Relaxed structures from a DFT study of SiMe3(NMe2) adsorbed on bare β-Ga2O3(010)

They can include metastable forms and reference structures, such as a clean host or a free molecule. Learned potentials proposed many of the starting structures, and made any amorphous part.

A slab (C5Ga48H15NO72Si), relaxed in r2SCAN+rVV10 with the first 40 atoms held:
142
Lattice="11.595 0 0 -2.9132 11.8541 0 0 0 29" pbc="T T F"
O 1.456 0.069 5.014
O 7.253 0.069 5.014
O 1.499 3.641 5.036
O 7.296 3.641 5.036
O 4.134 3.983 5
O 9.931 3.983 5
O -1.263 7.878 5.001
O 4.535 7.878 5.001
O 1.372 8.219 5.035
O 7.17 8.219 5.035
O 1.415 11.791 5.014
O 7.213 11.791 5.014
Ga 1.415 1.8 5.404
Ga 7.213 1.8 5.404
Ga -0.049 4.481 5.366
Ga 5.748 4.481 5.366
Ga 2.92 7.38 5.366
Ga 8.718 7.38 5.366
Ga 1.456 10.06 5.404
Ga 7.253 10.06 5.404
Ga 4.34 0.983 6.488
Ga 10.137 0.983 6.488
Ga 3.006 4.064 6.47
Ga 8.803 4.064 6.47
Ga -0.135 7.796 6.471
Ga 5.663 7.796 6.471
Ga -1.469 10.877 6.488
Ga 4.329 10.877 6.488
O 0.099 5.854 6.574
O 5.896 5.854 6.574
O 2.772 6.006 6.574
O 8.57 6.006 6.574
O 0.068 2.008 6.723
O 5.866 2.008 6.723
O 2.818 2.07 6.684
O 8.616 2.07 6.684
O 0.053 9.79 6.684
O 5.85 9.79 6.684
O 2.803 9.852 6.723
O 8.6 9.852 6.723
O 4.183 4.074 8.047
O 4.294 0.026 8.13
O 7.296 0.002 8.083
O 10.09 0 8.088
O 1.557 3.877 8.122
O 7.351 3.876 8.133
O 9.981 4.072 8.059
O -1.318 7.789 8.062
O 4.486 7.797 8.057
O 1.305 7.989 8.12
O 7.112 7.983 8.128
O -1.421 11.85 8.084
Ga 1.333 1.902 8.247
Ga 0.006 4.92 8.194
Ga 5.799 4.92 8.191
Ga 8.661 6.931 8.198
Ga 2.862 6.955 8.184
Ga 1.541 9.972 8.24
Ga 7.345 9.951 8.242
Ga 7.115 1.905 8.25
Ga 2.995 4.028 9.534
Ga -0.126 7.83 9.546
Ga 5.669 7.84 9.545
Ga 10.121 1.011 9.598
Ga 8.799 4.007 9.55
Ga -1.451 10.844 9.591
Ga 4.347 10.858 9.594
Ga 4.31 0.997 9.704
O 0.154 1.842 9.745
O 5.939 1.838 9.746
O 2.764 2.042 9.667
O 8.569 2.049 9.658
O 0.02 5.925 9.712
O 2.824 5.944 9.687
O 5.859 5.942 9.695
O 8.646 5.922 9.714
O 0.105 9.798 9.674
O 5.9 9.808 9.681
O 2.74 9.981 9.726
O 8.526 9.991 9.736
O 4.27 3.982 11.006
O 7.306 3.849 11.114
O 1.514 3.868 11.083
O 10.062 3.896 11.083
O 4.418 7.928 11.081
O -1.387 7.952 11.089
O 1.361 7.977 11.105
O 7.169 7.991 11.111
O 10.019 0.08 11.225
O -1.352 11.743 11.221
O 4.428 11.769 11.23
O 4.242 0.021 11.312
Ga 1.366 1.855 11.329
Ga 7.033 1.865 11.349
Ga -0.003 4.926 11.305
Ga 5.798 4.954 11.286
Ga 2.892 6.889 11.3
Ga 8.69 6.906 11.308
Ga 1.563 9.96 11.304
Ga 7.353 9.993 11.325
Ga 2.958 4.099 12.34
Ga 10.173 1.482 12.401
Ga 8.707 4.124 12.386
Ga -0.029 7.692 12.39
Ga 5.776 7.704 12.386
Ga -1.499 10.328 12.377
Ga 4.31 10.341 12.368
O 2.843 2.267 12.628
Ga 4.327 1.179 12.783
O 0.203 1.934 12.796
O 5.914 1.965 12.784
O 8.62 2.296 12.802
O 2.873 5.833 12.765
O 8.671 5.856 12.782
O -0.012 5.967 12.788
O 5.807 5.975 12.787
O 0.047 9.518 12.814
O 5.853 9.539 12.784
O 2.707 9.822 12.767
O 8.476 9.894 12.799
H 4.693 3.955 14.181
H -0.682 11.437 14.433
H 1.982 1.334 14.596
H 1.407 10.431 14.617
N 4.008 0.671 14.753
H 6.935 1.858 14.898
H 3.051 3.762 14.916
C 2.547 0.483 14.97
H 2.853 11.362 14.994
C 4.13 3.703 15.084
C 1.787 11.276 15.186
Si 4.654 2.067 15.791
H 4.371 4.49 15.805
C 6.5 1.93 15.897
H 2.337 0.304 16.026
H 1.624 11.113 16.256
H 6.879 2.846 16.361
H 6.831 1.09 16.51
C 3.884 1.877 17.483
H 2.822 2.125 17.494
H 4.01 0.881 17.913
H 4.388 2.58 18.153

A slab (C5Ga48H15NO72Si), relaxed in r2SCAN+rVV10 with the first 40 atoms held:
142
Lattice="11.595 0 0 -2.9132 11.8541 0 0 0 29" pbc="T T F"
O 1.456 0.069 5.014
O 7.253 0.069 5.014
O 1.499 3.641 5.036
O 7.296 3.641 5.036
O 4.134 3.983 5
O 9.931 3.983 5
O -1.263 7.878 5.001
O 4.535 7.878 5.001
O 1.372 8.219 5.035
O 7.17 8.219 5.035
O 1.415 11.791 5.014
O 7.213 11.791 5.014
Ga 1.415 1.8 5.404
Ga 7.213 1.8 5.404
Ga -0.049 4.481 5.366
Ga 5.748 4.481 5.366
Ga 2.92 7.38 5.366
Ga 8.718 7.38 5.366
Ga 1.456 10.06 5.404
Ga 7.253 10.06 5.404
Ga 4.34 0.983 6.488
Ga 10.137 0.983 6.488
Ga 3.006 4.064 6.47
Ga 8.803 4.064 6.47
Ga -0.135 7.796 6.471
Ga 5.663 7.796 6.471
Ga -1.469 10.877 6.488
Ga 4.329 10.877 6.488
O 0.099 5.854 6.574
O 5.896 5.854 6.574
O 2.772 6.006 6.574
O 8.57 6.006 6.574
O 0.068 2.008 6.723
O 5.866 2.008 6.723
O 2.818 2.07 6.684
O 8.616 2.07 6.684
O 0.053 9.79 6.684
O 5.85 9.79 6.684
O 2.803 9.852 6.723
O 8.6 9.852 6.723
O 4.185 4.074 8.047
O 4.294 0.027 8.133
O 7.297 -0.001 8.084
O 10.09 0.001 8.088
O 1.56 3.876 8.122
O 7.354 3.877 8.129
O 9.982 4.069 8.059
O -1.316 7.79 8.059
O 4.485 7.799 8.059
O 1.309 7.99 8.123
O 7.112 7.984 8.126
O -1.421 11.851 8.083
Ga 1.334 1.902 8.246
Ga 7.115 1.904 8.243
Ga 0.006 4.918 8.193
Ga 5.801 4.921 8.193
Ga 8.662 6.935 8.195
Ga 2.863 6.953 8.186
Ga 1.544 9.974 8.248
Ga 7.345 9.952 8.241
Ga 3.001 4.027 9.535
Ga 8.797 4.011 9.55
Ga -0.125 7.832 9.541
Ga 5.669 7.841 9.547
Ga 10.125 1.012 9.598
Ga -1.448 10.842 9.588
Ga 4.348 10.856 9.596
Ga 4.317 0.995 9.709
O 0.156 1.845 9.743
O 5.942 1.841 9.735
O 2.767 2.04 9.675
O 8.567 2.046 9.662
O 0.03 5.926 9.709
O 2.83 5.942 9.69
O 5.856 5.944 9.697
O 8.646 5.924 9.707
O 0.105 9.797 9.674
O 5.901 9.807 9.678
O 2.734 9.993 9.745
O 8.527 9.992 9.736
O 4.274 3.981 11.007
O 1.525 3.865 11.084
O 7.324 3.863 11.099
O 10.069 3.896 11.075
O -1.386 7.937 11.076
O 4.412 7.941 11.088
O 1.378 7.981 11.114
O 7.17 7.995 11.11
O 10.025 0.081 11.223
O -1.348 11.745 11.218
O 4.436 11.767 11.229
O 4.242 0.039 11.327
Ga 1.38 1.854 11.323
Ga 7.062 1.868 11.321
Ga 0.004 4.92 11.297
Ga 5.805 4.95 11.29
Ga 2.897 6.885 11.302
Ga 8.686 6.902 11.303
Ga 1.557 9.971 11.332
Ga 7.351 9.995 11.324
Ga 2.967 4.098 12.343
Ga 10.182 1.482 12.399
Ga 8.718 4.125 12.385
Ga -0.029 7.678 12.373
Ga 5.777 7.711 12.386
Ga -1.5 10.335 12.376
Ga 4.301 10.35 12.381
O 5.938 2.008 12.74
O 2.849 2.278 12.668
Ga 4.357 1.216 12.788
O 0.216 1.925 12.786
O 8.636 2.3 12.799
O 2.883 5.831 12.772
O 8.681 5.858 12.78
O 0 5.956 12.783
O 5.815 5.982 12.781
O 0.042 9.505 12.771
O 5.849 9.545 12.78
O 2.685 9.897 12.825
O 8.476 9.897 12.799
H 5.231 3.496 14.204
H 0.595 10.618 14.584
H -0.711 11.844 14.604
H 1.366 2.341 14.691
H 3.889 4.559 14.693
H 2.838 11.241 14.696
N 4.162 0.766 14.778
C 4.56 3.759 15.027
C 0.252 11.549 15.033
H 6.24 1.064 15.056
C 5.496 0.292 15.25
Si 3.651 2.288 15.719
C 1.803 2.441 15.688
H 5.188 4.212 15.799
H 1.546 3.436 16.066
H 0.109 11.4 16.108
H 5.46 0.054 16.314
H 1.329 1.713 16.35
C 4.185 2.005 17.489
H 5.267 2.036 17.621
H 3.811 1.071 17.913
H 3.761 2.818 18.085

A slab (C5Ga48H15NO72Si), relaxed in r2SCAN+rVV10 with the first 40 atoms held:
142
Lattice="11.595 0 0 -2.9132 11.8541 0 0 0 29" pbc="T T F"
O 1.456 0.069 5.014
O 7.253 0.069 5.014
O 1.499 3.641 5.036
O 7.296 3.641 5.036
O 4.134 3.983 5
O 9.931 3.983 5
O -1.263 7.878 5.001
O 4.535 7.878 5.001
O 1.372 8.219 5.035
O 7.17 8.219 5.035
O 1.415 11.791 5.014
O 7.213 11.791 5.014
Ga 1.415 1.8 5.404
Ga 7.213 1.8 5.404
Ga -0.049 4.481 5.366
Ga 5.748 4.481 5.366
Ga 2.92 7.38 5.366
Ga 8.718 7.38 5.366
Ga 1.456 10.06 5.404
Ga 7.253 10.06 5.404
Ga 4.34 0.983 6.488
Ga 10.137 0.983 6.488
Ga 3.006 4.064 6.47
Ga 8.803 4.064 6.47
Ga -0.135 7.796 6.471
Ga 5.663 7.796 6.471
Ga -1.469 10.877 6.488
Ga 4.329 10.877 6.488
O 0.099 5.854 6.574
O 5.896 5.854 6.574
O 2.772 6.006 6.574
O 8.57 6.006 6.574
O 0.068 2.008 6.723
O 5.866 2.008 6.723
O 2.818 2.07 6.684
O 8.616 2.07 6.684
O 0.053 9.79 6.684
O 5.85 9.79 6.684
O 2.803 9.852 6.723
O 8.6 9.852 6.723
O 4.483 7.786 8.047
O 1.491 0.005 8.088
O 4.285 0.007 8.084
O 10.089 0.009 8.083
O 1.556 3.877 8.126
O 7.36 3.87 8.122
O 4.183 4.061 8.058
O 9.985 4.071 8.058
O -1.314 7.791 8.059
O 1.315 7.984 8.131
O 7.108 7.984 8.121
O 4.374 11.833 8.133
Ga 1.323 1.908 8.242
Ga 7.125 1.886 8.247
Ga 0.007 4.926 8.196
Ga 5.805 4.907 8.186
Ga 2.867 6.938 8.193
Ga 8.662 6.942 8.192
Ga 1.554 9.957 8.246
Ga 7.334 9.957 8.246
Ga 2.998 4.018 9.546
Ga 8.793 4.028 9.54
Ga 5.666 7.833 9.534
Ga 4.32 1.007 9.595
Ga 10.116 1.018 9.588
Ga -0.129 7.851 9.55
Ga -1.456 10.848 9.598
O 0.14 1.869 9.736
O 5.934 1.868 9.743
O 2.765 2.054 9.677
O 8.563 2.064 9.673
O 0.024 5.938 9.709
O 2.81 5.916 9.697
O 5.837 5.918 9.69
O 8.639 5.934 9.707
O 0.101 9.813 9.662
O 5.901 9.819 9.674
O 2.727 10.02 9.74
O 8.513 10.013 9.743
Ga 4.353 10.867 9.711
O 4.392 7.879 11.007
O 1.496 3.863 11.111
O 4.253 3.92 11.085
O 7.29 3.88 11.112
O 10.053 3.924 11.076
O -1.4 7.963 11.075
O 1.351 8.004 11.109
O 7.145 7.992 11.081
O 4.228 0.094 11.226
O 10.016 0.113 11.217
O -1.359 11.779 11.223
Ga 1.313 1.864 11.325
Ga 7.108 1.891 11.331
Ga -0.019 4.958 11.304
Ga 5.769 4.973 11.302
Ga 2.863 6.906 11.291
Ga 8.666 6.938 11.296
Ga 1.611 9.998 11.329
Ga 7.289 10.004 11.32
O 4.43 11.825 11.327
Ga 5.704 7.757 12.339
Ga 4.364 1.502 12.384
Ga 10.165 1.522 12.377
Ga 2.89 4.145 12.385
Ga 8.696 4.181 12.373
Ga -0.05 7.736 12.387
Ga -1.516 10.38 12.402
O 5.819 9.576 12.66
O 0.189 1.96 12.8
O 5.977 1.973 12.819
O 2.817 2.311 12.779
O 8.623 2.355 12.773
O 2.853 5.873 12.782
O 8.666 5.903 12.783
O -0.013 6.004 12.78
O 5.782 6.027 12.774
O 0.029 9.561 12.801
O 2.72 9.899 12.763
O 8.448 9.938 12.789
Ga 4.321 10.649 12.792
H 3.261 8.45 14.284
H 6.616 11.677 14.508
H 8.338 1.169 14.572
H 4.588 7.313 14.604
H 6.048 0.748 14.715
H 7.282 9.336 14.673
N 4.601 11.088 14.773
C 8.621 0.202 14.988
C 3.987 8.123 15.035
H 2.518 10.981 15.127
C 3.333 11.689 15.279
C 6.837 9.229 15.664
Si 5.005 9.528 15.71
H 3.419 7.659 15.847
H 7.013 8.203 16.003
H 8.827 0.324 16.056
H 6.337 0.082 16.338
H 7.369 9.891 16.351
C 4.512 9.858 17.483
H 3.432 9.911 17.627
H 4.96 10.762 17.899
H 4.879 9.017 18.079

A slab (C5Ga48H15NO72Si), relaxed in r2SCAN+rVV10 with the first 40 atoms held:
142
Lattice="11.595 0 0 -2.9132 11.8541 0 0 0 29" pbc="T T F"
O 1.456 0.069 5.014
O 7.253 0.069 5.014
O 1.499 3.641 5.036
O 7.296 3.641 5.036
O 4.134 3.983 5
O 9.931 3.983 5
O -1.263 7.878 5.001
O 4.535 7.878 5.001
O 1.372 8.219 5.035
O 7.17 8.219 5.035
O 1.415 11.791 5.014
O 7.213 11.791 5.014
Ga 1.415 1.8 5.404
Ga 7.213 1.8 5.404
Ga -0.049 4.481 5.366
Ga 5.748 4.481 5.366
Ga 2.92 7.38 5.366
Ga 8.718 7.38 5.366
Ga 1.456 10.06 5.404
Ga 7.253 10.06 5.404
Ga 4.34 0.983 6.488
Ga 10.137 0.983 6.488
Ga 3.006 4.064 6.47
Ga 8.803 4.064 6.47
Ga -0.135 7.796 6.471
Ga 5.663 7.796 6.471
Ga -1.469 10.877 6.488
Ga 4.329 10.877 6.488
O 0.099 5.854 6.574
O 5.896 5.854 6.574
O 2.772 6.006 6.574
O 8.57 6.006 6.574
O 0.068 2.008 6.723
O 5.866 2.008 6.723
O 2.818 2.07 6.684
O 8.616 2.07 6.684
O 0.053 9.79 6.684
O 5.85 9.79 6.684
O 2.803 9.852 6.723
O 8.6 9.852 6.723
O 4.185 4.074 8.047
O 4.294 0.027 8.133
O 7.297 -0.001 8.084
O 10.09 0.001 8.088
O 1.56 3.876 8.122
O 7.353 3.876 8.13
O 9.982 4.069 8.059
O -1.317 7.79 8.059
O 4.485 7.799 8.058
O 1.308 7.99 8.122
O 7.112 7.983 8.126
O -1.421 11.851 8.083
Ga 1.334 1.903 8.246
Ga 7.114 1.904 8.245
Ga 0.006 4.918 8.193
Ga 5.801 4.921 8.193
Ga 8.662 6.934 8.195
Ga 2.863 6.953 8.186
Ga 1.543 9.974 8.247
Ga 7.345 9.952 8.242
Ga 3.001 4.027 9.534
Ga 8.797 4.01 9.55
Ga -0.125 7.832 9.54
Ga 5.669 7.842 9.546
Ga 10.124 1.012 9.597
Ga -1.449 10.842 9.588
Ga 4.347 10.855 9.596
Ga 4.316 0.994 9.71
O 0.155 1.846 9.742
O 5.941 1.841 9.737
O 2.766 2.041 9.675
O 8.567 2.047 9.662
O 0.029 5.926 9.708
O 2.83 5.942 9.69
O 5.856 5.944 9.697
O 8.645 5.923 9.708
O 0.105 9.797 9.673
O 5.902 9.807 9.677
O 2.733 9.993 9.745
O 8.527 9.992 9.736
O 4.274 3.981 11.007
O 1.523 3.867 11.083
O 7.32 3.86 11.104
O 10.068 3.897 11.075
O -1.387 7.937 11.076
O 4.413 7.94 11.086
O 1.377 7.981 11.113
O 7.17 7.996 11.11
O 10.025 0.081 11.222
O -1.349 11.746 11.217
O 4.437 11.767 11.227
O 4.238 0.038 11.328
Ga 1.378 1.856 11.321
Ga 7.058 1.866 11.325
Ga 0.002 4.922 11.297
Ga 5.804 4.952 11.29
Ga 2.897 6.886 11.302
Ga 8.686 6.902 11.303
Ga 1.557 9.97 11.332
Ga 7.352 9.996 11.325
Ga 2.965 4.101 12.341
Ga 10.182 1.481 12.4
Ga 8.716 4.125 12.386
Ga -0.03 7.679 12.373
Ga 5.776 7.713 12.385
Ga -1.5 10.337 12.376
Ga 4.302 10.355 12.383
O 5.94 1.989 12.75
O 2.847 2.281 12.664
Ga 4.351 1.214 12.79
O 0.217 1.923 12.787
O 8.636 2.3 12.799
O 2.883 5.833 12.772
O 8.68 5.857 12.78
O -0.001 5.957 12.783
O 5.814 5.985 12.781
O 0.042 9.505 12.771
O 5.849 9.547 12.779
O 2.687 9.893 12.823
O 8.476 9.899 12.8
H 5.279 3.47 14.219
H 2.136 0.064 14.559
H 0.488 10.645 14.585
H 1.361 2.408 14.682
H 3.948 4.566 14.662
H 2.751 11.196 14.705
N 4.118 0.771 14.777
C 4.593 3.756 15.023
C 0.164 11.592 15.015
H 6.198 1.001 15.089
C 5.428 0.249 15.264
Si 3.645 2.311 15.713
C 1.801 2.514 15.676
H 5.208 4.207 15.806
H 1.571 3.522 16.039
H -0.012 11.457 16.087
H 5.369 0.006 16.326
H 1.306 1.81 16.35
C 4.165 2.013 17.485
H 5.247 2.014 17.62
H 3.764 1.09 17.908
H 3.761 2.838 18.079
